Relaxed structures from a DFT study of an O vacancy holding one H in amorphous In-Ga-Zn oxide (In:Ga:Zn = 1:1:2)

They can include metastable forms and reference structures, such as a clean host or a free molecule. Learned potentials proposed many of the starting structures, and made any amorphous part.

A periodic cell (Ga18HIn18O89Zn36, charge +1), relaxed in r2SCAN:
162
Lattice="12.6079 0 0 0 12.6079 0 0 0 12.6079" pbc="T T T"
Zn 9.045 11.028 0.009
O 9.813 0.169 0.127
O 1.707 6.215 0.095
O 3.281 11.957 0.087
Zn 7.851 3.698 0.168
O 10.981 9.665 0.182
O 5.118 9.831 0.165
O 11.592 6.822 0.278
Zn 5.313 12.034 0.273
O 8.183 9.363 0.385
O 1.498 9.979 0.416
In 9.792 7.911 0.613
O 2.511 3.206 0.788
O 7.213 12.009 0.805
Zn 11.666 0.383 0.928
O 7.74 5.603 0.912
In 2.513 1.024 1.004
Ga 6.172 6.514 0.995
Zn 3.045 6.735 1.34
Ga 12.485 9.824 1.254
Zn 3.45 10.194 1.28
Ga 8.421 0.698 1.382
Ga 10.837 3.829 1.399
O 12.597 4.477 1.425
Ga 0.305 6.324 1.442
Zn 6.692 10.072 1.491
O 7.938 2.435 1.602
O 4.548 1.452 1.656
In 4.489 3.573 1.706
O 4.646 5.7 1.735
O 11.357 2.108 1.791
O 12.126 11.424 2.07
O 6.24 7.904 2.211
O 3.326 8.433 2.37
O 12.459 8.425 2.458
O 4.689 11.244 2.622
In 1.054 3.207 2.701
O 10.028 4.715 2.724
Zn 8.509 5.762 2.671
O 9.482 7.774 2.652
O 1.407 1.15 2.782
O 1.624 6.31 2.802
O 9.392 0.179 2.853
Ga 4.926 0.408 3.182
Ga 4.747 7.692 3.343
Zn 7.234 2.658 3.393
Zn 1.579 8.244 3.413
O 7.316 10.362 3.38
O 3.032 3.614 3.487
In 10.554 1.723 3.727
O 6.586 0.825 3.837
Ga 10.899 8.242 3.821
In 7.672 8.402 3.857
Ga 12.175 11.276 3.897
Zn 8.089 12.047 4.024
O 12.108 3.333 4.167
Zn 2.649 5.382 4.208
Zn 11.008 4.978 4.313
O 7.531 6.281 4.261
Zn 5.511 10.628 4.34
Ga 1.772 0.431 4.496
O 3.634 0.681 4.473
O 8.857 2.668 4.458
O 11.713 6.752 4.478
O 1.343 11.236 4.533
O 4.356 6.337 4.618
O 11.206 9.89 4.618
O 11.792 0.286 4.652
O 5.505 8.713 4.692
In 5.988 4.706 4.763
Zn 3.544 2.483 5.168
O 1.752 8.32 5.288
O 9.254 8.269 5.264
H 6.844 1.582 5.675
O 1.624 1.859 5.809
O 1.427 4.995 5.777
O 8.935 11.746 5.796
In 0.491 6.87 6.02
O 5.657 11.588 5.979
In 0.036 3.205 6.148
O 10.18 4.857 6.086
In 8.758 6.4 6.053
Zn 9.84 9.971 6.128
Zn 1.886 10.117 6.12
O 4.564 3.796 6.167
Zn 10.689 12.607 6.243
In 8.858 3.149 6.44
In 4.507 7.892 6.4
O 10.776 1.941 6.514
O 7.116 1.69 6.617
O 7.259 4.828 6.622
Zn 7.29 12.255 6.759
Zn 3.114 4.868 6.946
O 3.739 9.768 6.882
Ga 4.204 11.917 7.055
O 4.168 1.195 7.281
O 2.228 11.939 7.258
O 6.417 7.778 7.376
Zn 5.499 2.555 7.5
O 3.141 6.73 7.512
O 11.783 6.966 7.599
O 11.107 11.358 7.705
In 2.21 1.451 7.924
O 9.253 9.448 7.971
O 12.144 3.769 8.078
Zn 10.655 5.151 8.121
Zn 7.249 9.322 8.121
O 1.182 9.554 8.096
O 9.011 6.487 8.176
O 2.473 3.651 8.327
In 6.945 5.991 8.42
O 7.545 11.292 8.424
O 9.285 3.373 8.482
In 10.942 1.903 8.619
Zn 10.236 7.934 8.63
Zn 0.454 7.943 8.732
In 0.41 11.47 8.683
O 0.326 0.993 8.803
Ga 9.459 11.257 8.796
In 3.151 9.909 8.91
O 4.597 11.461 8.866
O 9.533 0.456 9.238
Zn 0.923 4.525 9.163
O 5.131 5.734 9.341
O 5.733 2.897 9.418
Zn 7.776 3.23 9.606
In 3.227 6.52 9.634
Zn 3.789 3.227 9.773
O 1.127 6.397 9.77
Zn 6.288 11.483 9.845
O 11.595 8.357 10.021
O 2.234 11.356 10.149
O 2.72 1.637 10.162
O 10.958 5.325 10.159
O 6.475 9.412 10.167
Zn 3.741 0.018 10.338
O 3.676 8.45 10.302
O 7.436 5.076 10.371
O 9.458 10.485 10.57
Zn 0.731 1.604 10.731
O 11.244 2.078 10.734
O 12.379 11.169 10.727
O 3.458 4.785 10.994
Zn 9.159 5.646 11.013
Zn 12.142 6.725 11.041
Zn 8.108 8.977 11.015
Ga 11.171 9.864 10.963
O 5.56 0.18 11.084
Zn 9.489 1.087 11.063
O 0.657 3.756 11.075
Ga 5.581 5.127 11.053
Ga 11.364 3.832 11.152
Zn 6.058 2.004 11.272
O 7.99 2.311 11.304
O 9.235 7.496 11.265
Ga 5.196 8.69 11.336
Ga 1.418 11.374 11.794
O 5.57 6.906 11.899
Ga 2.004 4.475 12.135
O 5.7 3.728 12.341
O 0.783 0.499 12.405
O 10.021 4.158 12.396

A periodic cell (Ga18HIn18O89Zn36, charge +1), relaxed in HSE06:
162
Lattice="12.6079 0 0 0 12.6079 0 0 0 12.6079" pbc="T T T"
Zn 9.081 11.037 0.005
O 9.808 0.189 0.128
O 1.752 6.148 0.082
O 3.289 11.955 0.121
Zn 7.791 3.673 0.177
O 11.008 9.69 0.175
O 5.13 9.825 0.172
Zn 5.315 12.012 0.235
O 11.656 6.867 0.295
O 8.225 9.381 0.413
O 1.498 10.002 0.436
In 9.851 7.949 0.649
O 2.524 3.17 0.747
O 7.204 12.01 0.802
Zn 11.671 0.395 0.923
O 7.698 5.558 0.93
In 2.522 1.015 1.014
Ga 6.15 6.488 1.01
Zn 3.043 6.745 1.344
Ga 12.489 9.876 1.271
Zn 3.465 10.204 1.308
Ga 8.414 0.688 1.381
Ga 10.815 3.801 1.397
O 12.597 4.403 1.389
Ga 0.344 6.217 1.377
Zn 6.721 10.082 1.489
O 7.944 2.421 1.607
O 4.536 1.473 1.696
In 4.455 3.568 1.677
O 4.621 5.667 1.719
O 11.341 2.097 1.821
O 12.113 11.465 2.087
O 6.222 7.871 2.227
O 3.321 8.424 2.385
O 12.419 8.562 2.537
In 1.011 3.163 2.703
O 10.049 4.747 2.696
Zn 8.504 5.753 2.663
O 9.483 7.791 2.659
O 4.668 11.252 2.665
O 1.424 1.138 2.789
O 1.573 6.338 2.776
O 9.368 0.176 2.856
Ga 4.922 0.412 3.201
Zn 7.245 2.631 3.402
O 2.97 3.637 3.444
Ga 4.738 7.695 3.364
Zn 1.545 8.262 3.404
O 7.302 10.338 3.388
In 10.536 1.701 3.737
Ga 10.904 8.279 3.818
In 7.664 8.383 3.847
O 6.581 0.813 3.856
Ga 12.155 11.279 3.911
Zn 8.08 12.026 4.026
O 12.098 3.333 4.175
Zn 2.619 5.405 4.179
Zn 10.996 4.979 4.307
O 7.53 6.273 4.257
Zn 5.503 10.612 4.359
Ga 1.785 0.421 4.508
O 3.634 0.708 4.49
O 8.879 2.688 4.457
O 11.668 6.77 4.485
O 4.34 6.331 4.608
O 11.16 9.92 4.644
O 1.319 11.246 4.553
O 11.762 0.285 4.662
O 5.502 8.696 4.711
In 5.976 4.708 4.755
Zn 3.498 2.537 5.094
O 1.703 8.315 5.286
O 9.204 8.268 5.274
H 6.854 1.576 5.662
O 1.613 1.863 5.805
O 1.412 5.011 5.761
O 8.915 11.757 5.807
In 8.746 6.394 6.042
In 0.456 6.864 5.993
O 5.641 11.585 5.994
In 0.025 3.196 6.145
O 4.543 3.786 6.141
O 10.163 4.864 6.078
Zn 9.782 9.974 6.117
Zn 1.879 10.1 6.133
Zn 10.68 12.601 6.261
In 8.864 3.153 6.434
In 4.532 7.896 6.427
O 10.774 1.941 6.526
O 7.122 1.698 6.598
O 7.25 4.838 6.621
Zn 7.273 12.259 6.777
Zn 3.102 4.875 6.926
O 3.724 9.746 6.896
Ga 4.198 11.907 7.077
O 2.232 11.941 7.263
O 4.178 1.165 7.368
O 6.42 7.785 7.401
Zn 5.493 2.549 7.46
O 3.185 6.724 7.516
O 11.806 6.97 7.598
O 11.118 11.387 7.741
In 2.209 1.457 7.906
O 9.266 9.464 7.977
O 12.142 3.773 8.061
Zn 10.633 5.137 8.123
Zn 7.272 9.32 8.144
O 1.185 9.567 8.121
O 9.013 6.496 8.157
O 2.464 3.649 8.298
In 6.957 5.997 8.415
O 7.559 11.296 8.437
O 9.291 3.373 8.467
In 10.948 1.899 8.617
Zn 10.265 7.94 8.57
Zn 0.463 7.944 8.74
In 0.423 11.482 8.69
O 0.337 0.999 8.792
Ga 9.47 11.269 8.808
In 3.144 9.898 8.921
O 4.606 11.412 8.87
Zn 0.923 4.537 9.141
O 9.537 0.469 9.244
O 5.159 5.76 9.347
O 5.745 2.914 9.386
Zn 7.785 3.248 9.599
In 3.25 6.521 9.624
Zn 3.798 3.226 9.723
O 1.156 6.404 9.764
Zn 6.292 11.451 9.851
O 11.588 8.36 10.013
O 2.73 1.642 10.14
O 10.967 5.325 10.163
O 6.511 9.391 10.201
O 2.256 11.354 10.16
Zn 3.754 0.029 10.276
O 3.7 8.444 10.295
O 7.452 5.09 10.364
O 9.481 10.485 10.575
Zn 0.75 1.603 10.719
O 11.253 2.087 10.718
O 12.41 11.16 10.722
O 3.478 4.774 10.949
O 0.67 3.75 11.048
Ga 5.599 5.13 11.042
Zn 12.127 6.736 11.026
Ga 11.195 9.868 10.954
O 5.557 0.176 11.064
Zn 9.494 1.114 11.063
Ga 11.384 3.832 11.142
Zn 9.169 5.635 11.063
Zn 8.147 8.966 11.056
Zn 6.06 2.002 11.216
O 7.984 2.323 11.295
Ga 5.21 8.68 11.343
O 9.254 7.475 11.35
Ga 1.443 11.38 11.8
O 5.57 6.899 11.914
Ga 2.046 4.429 12.086
O 5.683 3.721 12.318
O 0.801 0.501 12.403
O 10.047 4.15 12.386

A periodic cell (Ga18HIn18O89Zn36, charge +1), relaxed in r2SCAN:
162
Lattice="12.6079 0 0 0 12.6079 0 0 0 12.6079" pbc="T T T"
O 1.667 6.222 0.121
O 5.111 9.837 0.147
O 3.269 11.969 0.073
O 9.785 0.189 0.159
Zn 7.851 3.699 0.172
O 10.982 9.674 0.175
Zn 5.314 11.996 0.225
O 11.566 6.828 0.282
O 8.165 9.365 0.363
O 1.499 9.982 0.412
In 9.776 7.934 0.574
O 2.458 3.237 0.802
O 7.213 12.004 0.794
Zn 11.647 0.363 0.908
O 7.752 5.624 0.892
In 2.483 1.033 0.998
Ga 6.169 6.515 0.969
Ga 12.485 9.814 1.245
Zn 3.037 6.723 1.344
Zn 3.441 10.19 1.273
Ga 8.383 0.706 1.438
Ga 10.798 3.813 1.469
Ga 0.281 6.387 1.485
Zn 6.676 10.054 1.492
O 4.51 1.462 1.63
O 7.911 2.454 1.637
O 12.502 4.557 1.6
In 4.463 3.581 1.694
O 4.65 5.706 1.733
O 11.374 2.096 1.797
O 12.129 11.409 2.083
O 6.245 7.902 2.195
O 3.332 8.43 2.357
O 12.48 8.39 2.434
Zn 8.537 5.838 2.628
O 9.499 7.736 2.63
O 4.677 11.197 2.612
In 1.078 3.239 2.719
O 1.392 1.167 2.79
O 1.652 6.311 2.821
O 9.4 0.193 2.893
O 9.888 4.549 2.876
Ga 4.897 0.369 3.121
Ga 4.752 7.693 3.329
Zn 7.048 2.587 3.399
Zn 1.605 8.244 3.419
O 7.329 10.343 3.369
O 3.058 3.606 3.498
O 6.609 0.722 3.638
In 10.674 1.618 3.738
H 9.166 3.539 3.836
Ga 10.885 8.228 3.833
In 7.653 8.39 3.867
Ga 12.226 11.229 3.907
Zn 8.091 12.012 4.046
O 12.099 3.294 4.187
Zn 2.675 5.373 4.219
O 7.539 6.273 4.247
Zn 11.095 4.993 4.326
O 3.648 0.665 4.449
O 8.883 2.733 4.366
Zn 5.53 10.647 4.359
Ga 1.781 0.432 4.493
O 11.745 6.755 4.477
O 1.398 11.217 4.505
O 4.374 6.342 4.615
O 11.224 9.869 4.619
O 11.866 0.227 4.712
O 5.504 8.721 4.678
In 5.99 4.703 4.788
Zn 3.607 2.434 5.228
O 9.273 8.261 5.24
O 1.767 8.331 5.291
O 1.636 1.855 5.807
O 1.419 4.988 5.767
O 8.94 11.766 5.802
In 8.768 6.393 6.046
In 0.527 6.878 6.043
O 5.708 11.632 5.98
O 10.147 4.816 6.051
Zn 9.823 9.981 6.122
Zn 1.916 10.131 6.119
In 0.055 3.199 6.167
O 4.572 3.817 6.183
Zn 10.688 12.6 6.276
In 4.498 7.893 6.387
O 10.738 1.942 6.492
In 8.817 3.131 6.511
O 7.26 4.875 6.622
Zn 7.301 12.511 6.741
O 3.767 9.783 6.87
O 7.289 1.811 6.952
Zn 3.115 4.861 6.951
Ga 4.236 11.959 7.028
O 4.17 1.247 7.228
O 2.251 11.953 7.246
O 6.409 7.814 7.359
Zn 5.595 2.531 7.485
O 3.106 6.737 7.49
O 11.782 6.966 7.593
O 11.104 11.347 7.716
In 2.215 1.451 7.928
O 9.233 9.459 7.959
O 12.139 3.777 8.075
Zn 10.632 5.141 8.137
Zn 7.215 9.396 8.059
O 1.191 9.568 8.088
O 9.017 6.499 8.169
O 2.438 3.66 8.326
In 6.936 6.035 8.414
O 7.542 11.342 8.365
In 10.935 1.923 8.629
O 9.358 3.451 8.552
Zn 10.225 7.954 8.625
Zn 0.44 7.966 8.733
In 0.406 11.476 8.684
O 0.314 1.001 8.787
Ga 9.433 11.278 8.782
O 4.592 11.517 8.847
In 3.165 9.947 8.891
Zn 0.899 4.543 9.179
O 9.56 0.464 9.266
O 5.116 5.775 9.324
O 5.687 2.943 9.466
Zn 7.759 3.197 9.553
In 3.212 6.547 9.618
Zn 3.763 3.239 9.756
O 1.115 6.417 9.775
Zn 6.301 11.539 9.792
O 11.584 8.378 10.017
O 6.458 9.45 10.141
O 2.23 11.373 10.139
O 2.694 1.646 10.162
O 10.955 5.336 10.19
Zn 3.736 0.038 10.348
O 7.42 5.071 10.336
O 3.668 8.476 10.282
O 9.438 10.506 10.564
Zn 0.708 1.616 10.729
O 12.378 11.177 10.727
O 11.248 2.092 10.756
Zn 9.133 5.666 10.946
O 3.444 4.808 10.984
Ga 5.572 5.115 11.018
Zn 8.087 8.994 10.979
Ga 11.152 9.888 10.957
O 5.564 0.196 11.072
Zn 9.484 1.108 11.085
O 0.635 3.78 11.099
Zn 12.132 6.745 11.051
Ga 11.339 3.844 11.193
O 9.215 7.513 11.225
Zn 6.049 2.028 11.274
O 7.984 2.335 11.295
Ga 5.196 8.7 11.31
Ga 1.421 11.377 11.789
O 5.566 6.913 11.877
Ga 1.999 4.505 12.124
O 0.765 0.497 12.405
O 5.691 3.753 12.356
O 10.021 4.162 12.462
Zn 8.972 11.065 12.584

A periodic cell (Ga18HIn18O89Zn36, charge +1), relaxed in HSE06:
162
Lattice="12.6079 0 0 0 12.6079 0 0 0 12.6079" pbc="T T T"
O 1.717 6.159 0.109
O 3.277 11.969 0.098
O 9.781 0.205 0.154
Zn 7.782 3.672 0.194
O 11.009 9.702 0.168
O 5.121 9.831 0.154
Zn 5.317 11.979 0.195
O 11.632 6.878 0.301
O 8.204 9.381 0.388
O 1.498 10.005 0.433
In 9.833 7.979 0.61
O 2.467 3.204 0.771
O 7.21 12.002 0.788
Zn 11.652 0.373 0.898
O 7.714 5.581 0.911
In 2.49 1.022 1.004
Ga 6.148 6.49 0.985
Zn 3.041 6.735 1.349
Ga 12.486 9.867 1.264
Zn 3.454 10.198 1.295
Ga 8.38 0.694 1.433
Ga 0.324 6.281 1.42
Ga 10.776 3.787 1.466
Zn 6.701 10.06 1.49
O 7.911 2.434 1.647
O 12.504 4.488 1.564
O 4.495 1.478 1.665
In 4.431 3.574 1.675
O 4.627 5.671 1.718
O 11.357 2.085 1.813
O 12.118 11.453 2.098
O 6.227 7.871 2.212
O 3.326 8.422 2.373
O 12.432 8.526 2.514
Zn 8.536 5.837 2.622
O 9.498 7.738 2.633
In 1.047 3.197 2.719
O 4.654 11.201 2.65
O 1.405 1.154 2.791
O 1.601 6.341 2.796
O 9.383 0.186 2.89
O 9.885 4.545 2.863
Ga 4.887 0.369 3.137
Zn 7.061 2.556 3.418
Ga 4.743 7.701 3.353
Zn 1.567 8.266 3.408
O 7.316 10.318 3.377
O 3.004 3.627 3.466
O 6.597 0.702 3.654
In 10.658 1.599 3.735
H 9.175 3.531 3.833
Ga 10.896 8.26 3.818
In 7.644 8.371 3.863
Ga 12.201 11.233 3.919
Zn 8.085 11.992 4.039
O 12.091 3.292 4.189
Zn 2.648 5.396 4.193
O 7.534 6.266 4.244
Zn 11.075 4.988 4.322
O 8.907 2.73 4.366
Zn 5.524 10.634 4.377
Ga 1.784 0.424 4.501
O 3.638 0.687 4.46
O 11.698 6.762 4.476
O 1.368 11.226 4.527
O 4.358 6.34 4.607
O 11.174 9.897 4.638
O 11.836 0.232 4.717
O 5.506 8.707 4.7
In 5.982 4.702 4.783
Zn 3.564 2.48 5.169
O 9.23 8.256 5.243
O 1.713 8.327 5.287
O 1.62 1.858 5.803
O 1.404 5.005 5.751
O 8.926 11.776 5.804
O 10.124 4.816 6.043
In 8.755 6.385 6.033
In 0.485 6.873 6.009
O 5.689 11.632 5.993
Zn 9.769 9.982 6.104
Zn 1.909 10.113 6.131
In 0.041 3.192 6.162
O 4.553 3.813 6.157
Zn 10.68 12.595 6.289
In 4.527 7.895 6.417
O 10.737 1.942 6.509
In 8.821 3.127 6.509
O 7.248 4.886 6.623
Zn 7.291 12.51 6.748
O 7.293 1.819 6.923
Zn 3.103 4.87 6.934
O 3.751 9.756 6.882
Ga 4.23 11.966 7.046
O 4.172 1.237 7.283
O 2.258 11.957 7.253
Zn 5.595 2.53 7.449
O 6.418 7.819 7.385
O 3.156 6.731 7.497
O 11.807 6.977 7.59
O 11.115 11.38 7.751
In 2.213 1.46 7.912
O 9.251 9.476 7.958
O 12.137 3.784 8.058
Zn 10.607 5.128 8.146
O 9.022 6.509 8.144
Zn 7.243 9.393 8.08
O 1.194 9.585 8.11
O 2.429 3.661 8.302
In 6.955 6.04 8.414
O 7.557 11.346 8.377
O 9.362 3.445 8.542
In 10.941 1.921 8.629
Zn 10.258 7.961 8.561
Zn 0.455 7.97 8.74
In 0.418 11.489 8.69
O 0.325 1.008 8.779
Ga 9.446 11.291 8.791
O 4.599 11.481 8.847
In 3.163 9.94 8.896
Zn 0.9 4.558 9.157
O 9.565 0.477 9.273
O 5.147 5.802 9.336
O 5.703 2.961 9.439
Zn 7.77 3.224 9.559
In 3.238 6.549 9.611
Zn 3.775 3.241 9.708
O 1.146 6.426 9.771
Zn 6.302 11.506 9.795
O 11.578 8.383 10.008
O 2.709 1.65 10.135
O 2.251 11.368 10.149
O 10.962 5.338 10.197
O 6.494 9.428 10.174
Zn 3.747 0.045 10.301
O 7.439 5.091 10.338
O 3.692 8.474 10.274
O 9.458 10.503 10.566
Zn 0.729 1.615 10.717
O 11.256 2.102 10.743
O 12.407 11.17 10.722
O 3.464 4.797 10.944
Ga 11.174 9.895 10.947
Ga 5.591 5.119 11.013
Zn 9.144 5.646 11.036
Zn 12.114 6.759 11.033
Zn 8.126 8.977 11.016
O 5.563 0.19 11.055
Zn 9.488 1.136 11.085
O 0.651 3.773 11.074
Zn 6.05 2.025 11.223
Ga 11.362 3.846 11.183
O 7.979 2.349 11.295
O 9.239 7.491 11.312
Ga 5.208 8.691 11.317
Ga 1.442 11.38 11.792
O 5.564 6.908 11.895
Ga 2.039 4.461 12.081
O 5.671 3.745 12.337
O 0.784 0.499 12.399
O 10.047 4.168 12.452
Zn 8.993 11.076 12.573

A periodic cell (Ga18HIn18O89Zn36, charge +1), relaxed in r2SCAN:
162
Lattice="12.6079 0 0 0 12.6079 0 0 0 12.6079" pbc="T T T"
Zn 9.031 10.997 0.043
O 3.282 11.936 0.013
Zn 7.972 3.725 0.084
O 1.645 6.278 0.115
O 5.117 9.808 0.145
O 9.798 0.154 0.155
O 10.916 9.604 0.184
Zn 5.342 11.929 0.212
O 11.538 6.816 0.259
O 8.151 9.313 0.358
O 1.466 9.959 0.408
In 9.681 7.78 0.557
O 2.436 3.201 0.698
O 7.226 11.965 0.789
In 2.499 1.008 0.923
O 7.806 5.664 0.896
Ga 6.187 6.497 0.892
Zn 11.611 0.338 0.995
Ga 12.439 9.759 1.229
Zn 3.434 10.172 1.25
Zn 3.044 6.707 1.33
Ga 8.371 0.694 1.417
In 4.491 3.593 1.432
Ga 10.786 3.827 1.426
O 4.515 1.492 1.543
O 12.507 4.575 1.463
Ga 0.262 6.427 1.486
Zn 6.688 10.016 1.496
O 7.949 2.461 1.569
O 4.658 5.678 1.665
O 11.457 2.126 1.837
O 12.122 11.357 2.074
O 6.239 7.874 2.17
O 3.336 8.42 2.334
O 12.503 8.329 2.408
In 0.874 3.123 2.552
O 9.495 7.735 2.639
O 4.645 11.241 2.615
O 1.452 1.14 2.749
Zn 8.49 5.716 2.686
O 9.428 0.191 2.843
O 9.932 4.545 2.833
O 1.666 6.282 2.812
Ga 4.95 0.419 3.036
O 2.961 3.641 3.273
Ga 4.761 7.69 3.311
Zn 7.242 2.626 3.408
Zn 1.625 8.223 3.403
O 7.327 10.358 3.384
O 6.64 0.753 3.571
H 3.19 2.797 3.703
In 10.538 1.74 3.781
Ga 10.872 8.22 3.845
In 7.673 8.387 3.828
Ga 12.219 11.274 3.901
Zn 8.113 12.068 4.046
O 12.131 3.326 4.187
Zn 2.656 5.367 4.223
O 3.678 0.877 4.32
Zn 11.037 4.978 4.32
O 7.525 6.297 4.261
Zn 5.554 10.688 4.374
Ga 1.818 0.474 4.478
O 11.754 6.746 4.469
O 1.402 11.276 4.527
O 11.823 0.286 4.639
O 8.781 2.495 4.575
O 4.369 6.314 4.584
O 11.238 9.88 4.6
O 5.459 8.75 4.659
In 6.008 4.664 4.765
O 9.278 8.281 5.245
O 1.818 8.339 5.277
Zn 3.903 2.116 5.706
O 1.478 4.98 5.771
O 8.901 11.836 5.833
O 1.726 1.815 5.853
In 8.764 6.41 6.044
In 0.559 6.873 6.006
O 5.701 11.758 5.982
In 0.135 3.163 6.135
O 10.154 4.86 6.058
Zn 9.816 10.032 6.095
Zn 1.934 10.15 6.11
Zn 10.7 0.018 6.237
O 4.62 3.79 6.28
In 4.459 7.884 6.355
O 10.832 1.949 6.49
In 8.838 3.134 6.509
O 7.273 4.867 6.595
Zn 7.304 0.006 6.847
O 3.793 9.79 6.901
Zn 3.122 4.839 7.002
Ga 4.273 11.859 7.132
O 6.392 7.826 7.307
O 2.313 11.94 7.253
O 4.246 1.207 7.425
O 7.336 1.903 7.487
O 3.085 6.735 7.5
O 11.8 6.971 7.552
O 11.088 11.317 7.657
Zn 5.577 2.66 7.756
O 9.208 9.472 7.927
In 2.194 1.372 8.011
O 12.22 3.765 8.03
Zn 10.739 5.14 8.034
Zn 7.199 9.39 8.057
O 1.182 9.55 8.053
O 9.007 6.518 8.207
O 2.432 3.585 8.341
In 6.885 6.037 8.327
O 7.519 11.344 8.382
O 9.493 3.489 8.512
Zn 10.259 7.991 8.526
In 10.984 1.921 8.597
Zn 0.459 7.937 8.72
In 0.344 11.411 8.699
O 0.294 0.923 8.802
Ga 9.422 11.27 8.762
In 3.132 9.892 8.923
O 4.575 11.441 8.942
O 9.594 0.454 9.227
Zn 0.909 4.541 9.179
O 5.086 5.782 9.26
Zn 7.887 2.946 9.399
O 5.491 3.082 9.701
In 3.214 6.535 9.659
O 1.116 6.412 9.775
Zn 6.307 11.498 9.84
Zn 3.558 3.173 9.918
O 11.578 8.368 9.975
O 7.444 4.925 10.124
O 10.988 5.345 10.114
O 6.446 9.428 10.125
O 2.158 11.319 10.133
O 2.607 1.54 10.241
O 3.65 8.457 10.325
Zn 9.103 5.791 10.42
O 9.415 10.504 10.55
Zn 3.699 12.556 10.458
O 11.249 2.085 10.73
O 12.306 11.141 10.738
Zn 0.631 1.573 10.771
Ga 5.623 4.896 10.815
O 3.398 4.809 11.02
Zn 12.106 6.745 11.04
Zn 8.08 9.001 10.967
Ga 11.097 9.828 10.967
O 5.566 0.18 11.082
Zn 9.534 1.034 11.07
O 0.591 3.793 11.076
Ga 11.288 3.855 11.143
O 8.022 2.275 11.207
O 9.188 7.5 11.169
Zn 6.109 1.983 11.298
Ga 5.217 8.645 11.312
O 5.627 6.868 11.791
Ga 1.338 11.333 11.78
Ga 1.907 4.549 12.129
O 5.799 3.752 12.332
O 0.729 0.449 12.432
O 10.006 4.085 12.429

A periodic cell (Ga18HIn18O89Zn36, charge +1), relaxed in HSE06:
162
Lattice="12.6079 0 0 0 12.6079 0 0 0 12.6079" pbc="T T T"
Zn 9.054 11.009 0.037
O 3.285 11.957 0.028
Zn 7.964 3.709 0.096
O 1.655 6.257 0.126
O 5.125 9.813 0.149
O 9.803 0.168 0.151
O 10.951 9.611 0.173
Zn 5.345 11.927 0.197
O 11.557 6.817 0.263
O 8.188 9.331 0.378
O 1.48 9.979 0.423
In 9.73 7.818 0.568
O 2.441 3.19 0.673
O 7.227 11.965 0.788
In 2.498 1.014 0.935
O 7.754 5.608 0.912
Ga 6.166 6.478 0.902
Zn 11.621 0.343 0.994
Ga 12.457 9.77 1.236
Zn 3.04 6.712 1.347
Zn 3.451 10.181 1.27
Ga 8.373 0.689 1.407
In 4.47 3.589 1.399
Ga 10.79 3.826 1.428
O 12.511 4.565 1.484
Ga 0.271 6.412 1.483
Zn 6.71 10.024 1.491
O 4.501 1.51 1.567
O 7.927 2.44 1.568
O 4.638 5.651 1.654
O 11.449 2.127 1.851
O 12.123 11.36 2.08
O 6.228 7.848 2.182
O 12.494 8.341 2.408
O 3.34 8.418 2.355
In 0.853 3.112 2.57
O 9.489 7.741 2.628
O 4.634 11.254 2.636
O 1.444 1.143 2.747
Zn 8.47 5.703 2.677
O 9.416 0.189 2.835
O 9.925 4.551 2.816
O 1.653 6.297 2.818
Ga 4.942 0.428 3.047
O 2.919 3.637 3.261
Ga 4.761 7.691 3.333
Zn 7.257 2.596 3.422
Zn 1.617 8.23 3.406
O 7.32 10.333 3.388
O 6.626 0.737 3.599
H 3.164 2.795 3.674
In 10.534 1.721 3.774
Ga 10.862 8.22 3.834
In 7.672 8.37 3.816
Ga 12.205 11.272 3.906
Zn 8.111 12.049 4.034
O 12.123 3.315 4.201
Zn 2.656 5.366 4.214
O 3.66 0.894 4.312
Zn 11.008 4.954 4.319
O 7.527 6.298 4.265
Zn 5.55 10.679 4.379
Ga 1.816 0.474 4.475
O 11.716 6.734 4.45
O 1.38 11.288 4.542
O 11.793 0.278 4.636
O 8.811 2.498 4.579
O 4.366 6.316 4.587
O 11.215 9.878 4.586
O 5.461 8.74 4.679
In 6.002 4.66 4.765
O 9.26 8.27 5.238
O 1.734 8.347 5.283
Zn 3.877 2.123 5.709
O 1.468 4.991 5.765
O 8.898 11.83 5.827
O 1.706 1.806 5.856
In 8.75 6.406 6.041
In 0.513 6.854 5.968
O 5.686 11.75 5.99
In 0.13 3.155 6.139
O 10.132 4.864 6.059
Zn 9.787 10.026 6.076
Zn 1.918 10.14 6.126
Zn 10.695 0.015 6.248
O 4.612 3.793 6.269
In 4.494 7.891 6.385
O 10.841 1.944 6.509
In 8.846 3.128 6.507
O 7.267 4.874 6.599
Zn 7.301 12.603 6.846
O 3.777 9.775 6.91
Zn 3.117 4.848 6.995
Ga 4.262 11.863 7.134
O 6.405 7.825 7.33
O 2.317 11.944 7.262
O 4.235 1.21 7.419
O 7.343 1.905 7.461
O 3.138 6.736 7.506
O 11.814 6.976 7.542
Zn 5.583 2.654 7.727
O 11.101 11.333 7.68
O 9.226 9.481 7.922
In 2.193 1.372 8.009
O 12.22 3.771 8.019
Zn 10.727 5.132 8.032
Zn 7.226 9.385 8.076
O 1.183 9.569 8.083
O 9.006 6.523 8.199
O 2.424 3.584 8.322
In 6.89 6.031 8.327
O 7.536 11.344 8.389
O 9.497 3.479 8.501
Zn 10.275 7.99 8.495
In 10.989 1.92 8.599
Zn 0.461 7.94 8.716
In 0.35 11.423 8.712
O 0.303 0.926 8.801
Ga 9.437 11.277 8.765
In 3.129 9.902 8.927
O 4.575 11.435 8.933
O 9.607 0.458 9.232
Zn 0.911 4.546 9.172
O 5.106 5.802 9.279
Zn 7.888 2.974 9.398
O 5.507 3.09 9.673
In 3.232 6.545 9.652
O 1.14 6.42 9.765
Zn 6.303 11.481 9.832
Zn 3.57 3.188 9.885
O 11.574 8.363 9.972
O 7.451 4.939 10.121
O 10.989 5.345 10.116
O 6.466 9.422 10.148
O 2.175 11.324 10.144
O 2.621 1.55 10.214
O 3.668 8.464 10.309
Zn 9.109 5.808 10.432
Zn 3.705 12.567 10.446
O 9.439 10.502 10.55
O 11.261 2.095 10.716
O 12.335 11.128 10.738
Zn 0.647 1.58 10.766
Ga 5.635 4.897 10.811
O 3.391 4.815 10.993
Zn 12.112 6.745 11.032
Zn 8.101 9.008 10.997
Ga 11.118 9.828 10.957
O 5.57 0.178 11.072
Zn 9.541 1.058 11.067
O 0.59 3.803 11.073
Ga 11.293 3.857 11.138
O 8.02 2.284 11.2
O 9.185 7.493 11.218
Zn 6.111 1.985 11.268
Ga 5.22 8.646 11.317
O 5.62 6.877 11.809
Ga 1.361 11.343 11.788
Ga 1.918 4.544 12.112
O 5.768 3.739 12.309
O 0.743 0.455 12.429
O 10.021 4.068 12.43
